Relaxed structures: bilayer YAgP2Se6

The layers stand free in vacuum.

One layer alone (1 Ag, 2 P, 6 Se and 1 Y atoms), relaxed in r2SCAN+rVV10:
10
Lattice="6.5987 0 0 -3.2994 5.7147 0 0 0 25.92" pbc="T T F"
Se -1.025 1.994 14.53
Se 2.086 3.83 14.53
Se -1.06 5.606 14.53
P 0 3.81 15.19
Y 0 0 16.317
Ag 3.299 1.905 16.321
P 0 3.81 17.45
Se 1.021 1.991 18.11
Se -2.086 3.835 18.11
Se 1.065 5.603 18.11
